Relaxed crystal structures

GdIn15Te8Se16 (Cm), relaxed in r2SCAN+rVV10:
{"group": "Cm", "cell": {"a": 15.463, "b": 15.388, "c": 11.478, "beta": 89.57}, "sites": [["Gd", "2a", 0.1136, 0, 1.0016], ["In", "2a", 0.6158, 0, -0.0017], ["In", "2a", 0.8822, 0, -0.0006], ["In", "2a", 0.3869, 0, -0.0009], ["In", "4b", 0.2511, 0.114, 0.255], ["In", "4b", 0.7477, 0.1156, 0.2505], ["In", "4b", 0.1366, 0.2481, 0.5028], ["In", "4b", 0.3666, 0.2508, 0.5], ["In", "4b", -0.0028, 0.1369, 0.7519], ["In", "4b", 0.4992, 0.1335, 0.7496], ["Se", "2a", 0.1229, 0, 0.2406], ["Se", "2a", 0.6221, 0, 0.225], ["Se", "2a", 0.8741, 0, 0.2252], ["Se", "2a", 0.3779, 0, 0.226], ["Se", "4b", 0.2534, 0.1226, 0.48], ["Se", "4b", 0.75, 0.1236, 0.4764], ["Se", "4b", 0.1256, 0.2496, 0.7282], ["Se", "4b", 0.3721, 0.2481, 0.726], ["Se", "4b", 0.9919, 0.1314, 0.9783], ["Se", "4b", 0.502, 0.1273, 0.9759], ["Te", "2a", 0.0016, 0, 0.5996], ["Te", "2a", 0.5098, 0, 0.593], ["Te", "2a", 0.262, 0, 0.8351], ["Te", "2a", 0.7506, 0, 0.8422], ["Te", "4b", 0.2493, 0.2475, 0.0973], ["Te", "4b", 0.0032, 0.2472, 0.347]]}

EuIn15Te7Se16I (P1), relaxed in r2SCAN+rVV10:
{"group": "P1", "cell": {"a": 10.937, "b": 10.888, "c": 11.444, "alpha": 89.89, "beta": 89.95, "gamma": 88.94}, "sites": [["Eu", "1a", 0.0377, 0.2094, -0.0118], ["In", "1a", 0.628, 0.6222, 1.001], ["In", "1a", 0.9015, 0.8823, 1.0039], ["In", "1a", 0.3998, 0.408, 0.0127], ["In", "1a", 0.1442, 0.3607, 0.2689], ["In", "1a", 0.3392, 0.112, 0.2342], ["In", "1a", 0.6395, 0.8643, 0.2486], ["In", "1a", 0.8641, 0.6276, 0.2604], ["In", "1a", 0.8989, 0.3723, 0.5122], ["In", "1a", 0.3875, 0.884, 0.4981], ["In", "1a", 0.1144, 0.6187, 0.5131], ["In", "1a", 0.6039, 0.1247, 0.4837], ["In", "1a", 0.8307, 0.1019, 0.7493], ["In", "1a", 0.1325, 0.8775, 0.7538], ["In", "1a", 0.3693, 0.646, 0.753], ["In", "1a", 0.6398, 0.371, 0.7499], ["Se", "1a", 0.1024, 0.13, 0.2286], ["Se", "1a", 0.6262, 0.6199, 0.2286], ["Se", "1a", 0.8816, 0.8674, 0.2312], ["Se", "1a", 0.3829, 0.3575, 0.2296], ["Se", "1a", 0.1397, 0.3757, 0.4941], ["Se", "1a", 0.3644, 0.1231, 0.4608], ["Se", "1a", 0.6289, 0.8804, 0.4745], ["Se", "1a", 0.8736, 0.616, 0.4873], ["Se", "1a", 0.8823, 0.3481, 0.7384], ["Se", "1a", 0.3738, 0.8869, 0.7241], ["Se", "1a", 0.1282, 0.6315, 0.7394], ["Se", "1a", 0.5964, 0.1366, 0.7098], ["Se", "1a", 0.7976, 0.0968, 0.9723], ["Se", "1a", 0.129, 0.9338, 0.97], ["Se", "1a", 0.3842, 0.6452, 0.9811], ["Se", "1a", 0.6341, 0.3782, 0.9772], ["Te", "1a", 0.9821, -0.0119, 0.5905], ["Te", "1a", 0.5166, 0.522, 0.5973], ["I", "1a", 0.2775, 0.2801, 0.8387], ["Te", "1a", 0.7859, 0.7265, 0.8493], ["Te", "1a", 0.0211, 0.506, 0.1071], ["Te", "1a", 0.4901, 0.9811, 0.09], ["Te", "1a", 0.7591, 0.257, 0.3467], ["Te", "1a", 0.2501, 0.7435, 0.3517]]}

EuIn15Te7Se16I (P1), relaxed in r2SCANh:
{"group": "P1", "cell": {"a": 11.126, "b": 11.055, "c": 11.731, "alpha": 89.84, "beta": 89.12, "gamma": 88.84}, "sites": [["Eu", "1a", 0.0438, 0.1918, 0.0059], ["In", "1a", 0.6264, 0.6191, 0.0012], ["In", "1a", 0.8923, 0.8819, -0.0013], ["In", "1a", 0.3985, 0.4099, 0.0141], ["In", "1a", 0.1453, 0.3569, 0.2734], ["In", "1a", 0.35, 0.1169, 0.2427], ["In", "1a", 0.639, 0.8599, 0.2511], ["In", "1a", 0.866, 0.6273, 0.2567], ["In", "1a", 0.896, 0.3781, 0.511], ["In", "1a", 0.3879, 0.8881, 0.5017], ["In", "1a", 0.1157, 0.619, 0.5129], ["In", "1a", 0.6102, 0.1213, 0.488], ["In", "1a", 0.8333, 0.1115, 0.7503], ["In", "1a", 0.1296, 0.8763, 0.7545], ["In", "1a", 0.3661, 0.6483, 0.7557], ["In", "1a", 0.635, 0.3702, 0.7486], ["Se", "1a", 0.117, 0.1269, 0.2406], ["Se", "1a", 0.6317, 0.6198, 0.224], ["Se", "1a", 0.8762, 0.8631, 0.2218], ["Se", "1a", 0.3796, 0.3595, 0.2264], ["Se", "1a", 0.1342, 0.3796, 0.4926], ["Se", "1a", 0.3751, 0.1245, 0.4632], ["Se", "1a", 0.6257, 0.8805, 0.4717], ["Se", "1a", 0.879, 0.6173, 0.4788], ["Se", "1a", 0.8729, 0.3532, 0.7309], ["Se", "1a", 0.3675, 0.8852, 0.7228], ["Se", "1a", 0.1294, 0.6346, 0.7344], ["Se", "1a", 0.6022, 0.1372, 0.7087], ["Se", "1a", 0.8007, 0.0982, 0.9675], ["Se", "1a", 0.1197, 0.9222, 0.9677], ["Se", "1a", 0.3866, 0.6429, 0.9789], ["Se", "1a", 0.6275, 0.3796, 0.9715], ["Te", "1a", 0.9834, -0.0086, 0.6008], ["Te", "1a", 0.5118, 0.5219, 0.6065], ["I", "1a", 0.2711, 0.2841, 0.8525], ["Te", "1a", 0.7812, 0.7249, 0.854], ["Te", "1a", 0.02, 0.4942, 0.1161], ["Te", "1a", 0.493, 0.9804, 0.1018], ["Te", "1a", 0.7623, 0.2556, 0.3556], ["Te", "1a", 0.2531, 0.7482, 0.3623]]}

In15CmTe8Se16 (Cm), relaxed in r2SCAN+rVV10:
{"group": "Cm", "cell": {"a": 15.476, "b": 15.382, "c": 11.482, "beta": 89.53}, "sites": [["Cm", "2a", 0.1146, 0, 0.0018], ["In", "2a", 0.6159, 0, -0.0018], ["In", "2a", 0.8817, 0, -0.001], ["In", "2a", 0.3872, 0, -0.0016], ["In", "4b", 0.251, 0.1139, 0.2556], ["In", "4b", 0.7475, 0.1157, 0.2504], ["In", "4b", 0.1368, 0.248, 0.5031], ["In", "4b", 0.3667, 0.2509, 0.5001], ["In", "4b", -0.0029, 0.137, 0.7521], ["In", "4b", 0.4992, 0.1334, 0.7498], ["Se", "2a", 0.1227, 0, 0.2433], ["Se", "2a", 0.6221, 0, 0.2248], ["Se", "2a", 0.8738, 0, 0.2248], ["Se", "2a", 0.3776, 0, 0.2254], ["Se", "4b", 0.2536, 0.1226, 0.4805], ["Se", "4b", 0.7501, 0.1237, 0.4763], ["Se", "4b", 0.1256, 0.2496, 0.7284], ["Se", "4b", 0.3721, 0.248, 0.726], ["Se", "4b", 0.9909, 0.1318, 0.9785], ["Se", "4b", 0.5023, 0.1274, 0.9759], ["Te", "2a", 0.002, 0, 0.6001], ["Te", "2a", 0.5104, 0, 0.593], ["Te", "2a", 0.2642, 0, 0.8324], ["Te", "2a", 0.7504, 0, 0.8418], ["Te", "4b", 0.2489, 0.2471, 0.0975], ["Te", "4b", 0.0035, 0.2471, 0.3475]]}

MnIn15Te7Se16I (Cm), relaxed in r2SCAN+rVV10:
{"group": "Cm", "cell": {"a": 15.402, "b": 15.383, "c": 11.442, "beta": 90.28}, "sites": [["Mn", "2a", 0.1052, 0, 0.0076], ["In", "2a", 0.621, 0, -0.0026], ["In", "2a", 0.8899, 0, 0.0004], ["In", "2a", 0.3975, 0, 0.0149], ["In", "4b", 0.2425, 0.1146, 0.2493], ["In", "4b", 0.7512, 0.115, 0.2501], ["In", "4b", 0.1341, 0.2503, 0.4999], ["In", "4b", 0.3641, 0.2492, 0.4993], ["In", "4b", -0.0008, 0.1343, 0.753], ["In", "4b", 0.5004, 0.1352, 0.7477], ["Se", "2a", 0.1184, 0, 0.2249], ["Se", "2a", 0.6237, 0, 0.2239], ["Se", "2a", 0.8777, 0, 0.2271], ["Se", "2a", 0.373, 0, 0.2348], ["Se", "4b", 0.2483, 0.1229, 0.4763], ["Se", "4b", 0.7497, 0.1229, 0.4765], ["Se", "4b", 0.1269, 0.2496, 0.7265], ["Se", "4b", 0.3728, 0.249, 0.726], ["Se", "4b", 0.0031, 0.1274, 0.9777], ["Se", "4b", 0.504, 0.1281, 0.9755], ["Te", "2a", -0.0017, 0, 0.5959], ["Te", "2a", 0.5012, 0, 0.5927], ["I", "2a", 0.252, 0, 0.8651], ["Te", "2a", 0.7544, 0, 0.8425], ["Te", "4b", 0.2501, 0.25, 0.0947], ["Te", "4b", -0.0012, 0.252, 0.3443]]}

EuIn14SiTe8Se16 (P1), relaxed in r2SCAN+rVV10:
{"group": "P1", "cell": {"a": 10.962, "b": 10.8, "c": 11.294, "alpha": 88.62, "beta": 88.95, "gamma": 89.2}, "sites": [["Eu", "1a", 0.0474, 0.2085, -0.0203], ["In", "1a", 0.6255, 0.6188, 1.0079], ["In", "1a", 0.8995, 0.8815, 1.004], ["Si", "1a", 0.404, 0.4042, 0.004], ["In", "1a", 0.1468, 0.3656, 0.2583], ["In", "1a", 0.3438, 0.1131, 0.2241], ["In", "1a", 0.6385, 0.8625, 0.2481], ["In", "1a", 0.8644, 0.6255, 0.2604], ["In", "1a", 0.9037, 0.3719, 0.5125], ["In", "1a", 0.3878, 0.8874, 0.4983], ["In", "1a", 0.1153, 0.6217, 0.5099], ["In", "1a", 0.6095, 0.1247, 0.4812], ["In", "1a", 0.8303, 0.1004, 0.7498], ["In", "1a", 0.1323, 0.873, 0.7535], ["In", "1a", 0.3619, 0.6295, 0.7529], ["In", "1a", 0.6301, 0.3632, 0.7494], ["Se", "1a", 0.1083, 0.1321, 0.2262], ["Se", "1a", 0.6259, 0.6152, 0.2367], ["Se", "1a", 0.8798, 0.868, 0.2334], ["Se", "1a", 0.3871, 0.3648, 0.2054], ["Se", "1a", 0.1446, 0.3781, 0.4873], ["Se", "1a", 0.3718, 0.1297, 0.4533], ["Se", "1a", 0.6286, 0.8785, 0.4762], ["Se", "1a", 0.8752, 0.6168, 0.4896], ["Se", "1a", 0.8755, 0.3488, 0.741], ["Se", "1a", 0.3728, 0.8764, 0.7271], ["Se", "1a", 0.1226, 0.6253, 0.7402], ["Se", "1a", 0.5959, 0.1275, 0.7111], ["Se", "1a", 0.8019, 0.1003, 0.976], ["Se", "1a", 0.1282, 0.9273, 0.9715], ["Se", "1a", 0.3809, 0.6204, 0.9873], ["Se", "1a", 0.6146, 0.3719, 0.9828], ["Te", "1a", 0.9853, -0.0095, 0.5894], ["Te", "1a", 0.5239, 0.5275, 0.5941], ["Te", "1a", 0.2982, 0.294, 0.8532], ["Te", "1a", 0.7791, 0.7292, 0.8493], ["Te", "1a", 0.0176, 0.5102, 0.098], ["Te", "1a", 0.4903, 0.9731, 0.0825], ["Te", "1a", 0.7709, 0.257, 0.343], ["Te", "1a", 0.2517, 0.7536, 0.3467]]}

MnIn15Te7Se16Br (Cm), relaxed in r2SCAN+rVV10:
{"group": "Cm", "cell": {"a": 15.337, "b": 15.382, "c": 11.476, "beta": 90.25}, "sites": [["Mn", "2a", 0.1098, 0, 0.0082], ["In", "2a", 0.6207, 0, -0.0034], ["In", "2a", 0.8924, 0, 0.0004], ["In", "2a", 0.397, 0, 0.02], ["In", "4b", 0.2422, 0.1147, 0.2519], ["In", "4b", 0.7516, 0.115, 0.2495], ["In", "4b", 0.1332, 0.2517, 0.5], ["In", "4b", 0.3634, 0.2499, 0.5001], ["In", "4b", 0.0005, 0.1341, 0.7526], ["In", "4b", 0.4978, 0.135, 0.7478], ["Se", "2a", 0.118, 0, 0.2258], ["Se", "2a", 0.6235, 0, 0.2224], ["Se", "2a", 0.8786, 0, 0.2264], ["Se", "2a", 0.3735, 0, 0.2391], ["Se", "4b", 0.2472, 0.1235, 0.478], ["Se", "4b", 0.7493, 0.1218, 0.4754], ["Se", "4b", 0.1265, 0.2516, 0.7258], ["Se", "4b", 0.3717, 0.2508, 0.7263], ["Se", "4b", 0.0066, 0.127, 0.9766], ["Se", "4b", 0.5024, 0.1279, 0.9751], ["Te", "2a", -0.0015, 0, 0.5957], ["Te", "2a", 0.4979, 0, 0.5931], ["Br", "2a", 0.2547, 0, 0.8909], ["Te", "2a", 0.7557, 0, 0.8436], ["Te", "4b", 0.2507, 0.2491, 0.0963], ["Te", "4b", -0.0022, 0.2525, 0.3443]]}

MnIn15Te7Se16Cl (Cm), relaxed in r2SCAN+rVV10:
{"group": "Cm", "cell": {"a": 15.29, "b": 15.384, "c": 11.5, "beta": 90.25}, "sites": [["Mn", "2a", 0.1137, 0, 0.0083], ["In", "2a", 0.6204, 0, -0.0039], ["In", "2a", 0.8944, 0, 0.0005], ["In", "2a", 0.3963, 0, 0.0232], ["In", "4b", 0.2422, 0.1147, 0.2537], ["In", "4b", 0.752, 0.1149, 0.2491], ["In", "4b", 0.1328, 0.2526, 0.5], ["In", "4b", 0.3632, 0.2505, 0.5006], ["In", "4b", 0.0016, 0.134, 0.7525], ["In", "4b", 0.4964, 0.1349, 0.7478], ["Se", "2a", 0.1179, 0, 0.2263], ["Se", "2a", 0.6235, 0, 0.2215], ["Se", "2a", 0.8794, 0, 0.2259], ["Se", "2a", 0.3741, 0, 0.2419], ["Se", "4b", 0.2467, 0.124, 0.4792], ["Se", "4b", 0.7493, 0.1211, 0.4746], ["Se", "4b", 0.1265, 0.2531, 0.7254], ["Se", "4b", 0.3714, 0.2521, 0.7263], ["Se", "4b", 0.0093, 0.1266, 0.9759], ["Se", "4b", 0.5011, 0.1278, 0.9747], ["Te", "2a", -0.0005, 0, 0.5958], ["Te", "2a", 0.4959, 0, 0.5933], ["Cl", "2a", 0.2559, 0, 0.9103], ["Te", "2a", 0.7566, 0, 0.8446], ["Te", "4b", 0.2513, 0.2486, 0.0974], ["Te", "4b", -0.0026, 0.2528, 0.3443]]}

MnIn14GeTe8Se16 (P1), relaxed in r2SCAN+rVV10:
{"group": "P1", "cell": {"a": 10.815, "b": 10.815, "c": 11.351, "alpha": 90.69, "beta": 89.58, "gamma": 89.96}, "sites": [["Mn", "1a", 0.1075, 0.1173, 0.9976], ["In", "1a", 0.6151, 0.6125, 0], ["In", "1a", 0.8906, 0.8887, 0], ["In", "1a", 0.3748, 0.3846, 0.9919], ["Ge", "1a", 0.1402, 0.3549, 0.2536], ["In", "1a", 0.3588, 0.1317, 0.2515], ["In", "1a", 0.6351, 0.8657, 0.2488], ["In", "1a", 0.8663, 0.6355, 0.2548], ["In", "1a", 0.8799, 0.3853, 0.4986], ["In", "1a", 0.3838, 0.8876, 0.5013], ["In", "1a", 0.1151, 0.623, 0.4982], ["In", "1a", 0.6145, 0.1172, 0.4992], ["In", "1a", 0.8688, 0.1308, 0.7536], ["In", "1a", 0.1395, 0.8668, 0.7582], ["In", "1a", 0.3705, 0.6345, 0.7482], ["In", "1a", 0.6366, 0.3619, 0.7522], ["Se", "1a", 0.1146, 0.1376, 0.2242], ["Se", "1a", 0.6242, 0.6205, 0.2284], ["Se", "1a", 0.8793, 0.8766, 0.229], ["Se", "1a", 0.3604, 0.3809, 0.2268], ["Se", "1a", 0.1269, 0.3757, 0.4627], ["Se", "1a", 0.3704, 0.1311, 0.479], ["Se", "1a", 0.627, 0.8737, 0.4762], ["Se", "1a", 0.8714, 0.6291, 0.4826], ["Se", "1a", 0.8816, 0.3744, 0.7259], ["Se", "1a", 0.3823, 0.8779, 0.7286], ["Se", "1a", 0.1276, 0.6206, 0.7251], ["Se", "1a", 0.6244, 0.12, 0.7263], ["Se", "1a", 0.8709, 0.1288, 0.9799], ["Se", "1a", 0.1321, 0.8799, 0.984], ["Se", "1a", 0.3726, 0.6298, 0.9771], ["Se", "1a", 0.6213, 0.3688, 0.9805], ["Te", "1a", 0.0037, -0.0075, 0.5955], ["Te", "1a", 0.5113, 0.5005, 0.5919], ["Te", "1a", 0.2422, 0.2453, 0.8419], ["Te", "1a", 0.759, 0.7421, 0.8462], ["Te", "1a", 0.012, 0.4851, 0.1103], ["Te", "1a", 0.4976, -0.0007, 0.0932], ["Te", "1a", 0.7471, 0.2509, 0.3386], ["Te", "1a", 0.2504, 0.7547, 0.3393]]}

MnIn14GeTe8Se16 (Cm), relaxed in r2SCAN+rVV10:
{"group": "Cm", "cell": {"a": 15.253, "b": 15.357, "c": 11.337, "beta": 89.29}, "sites": [["Mn", "2a", 0.1143, 0, 1.0033], ["In", "2a", 0.616, 0, 0.005], ["Ge", "2a", 0.8967, 0, 0.0052], ["In", "2a", 0.382, 0, 0.9968], ["In", "4b", 0.2459, 0.1127, 0.2457], ["In", "4b", 0.7486, 0.1183, 0.2464], ["In", "4b", 0.1394, 0.249, 0.5019], ["In", "4b", 0.3696, 0.2459, 0.4962], ["In", "4b", -0.0021, 0.1339, 0.7502], ["In", "4b", 0.5019, 0.1345, 0.7496], ["Se", "2a", 0.1185, 0, 0.2247], ["Se", "2a", 0.6229, 0, 0.2329], ["Se", "2a", 0.8779, 0, 0.214], ["Se", "2a", 0.3772, 0, 0.2255], ["Se", "4b", 0.2526, 0.1208, 0.475], ["Se", "4b", 0.7567, 0.1235, 0.4744], ["Se", "4b", 0.1284, 0.2473, 0.7304], ["Se", "4b", 0.3729, 0.2477, 0.7255], ["Se", "4b", 0.9932, 0.1214, 0.9804], ["Se", "4b", 0.5024, 0.1271, 0.9776], ["Te", "2a", -0.0002, 0, 0.5916], ["Te", "2a", 0.5145, 0, 0.5922], ["Te", "2a", 0.2464, 0, 0.8464], ["Te", "2a", 0.7658, 0, 0.8621], ["Te", "4b", 0.2487, 0.2484, 0.0882], ["Te", "4b", 0.0075, 0.2528, 0.3406]]}
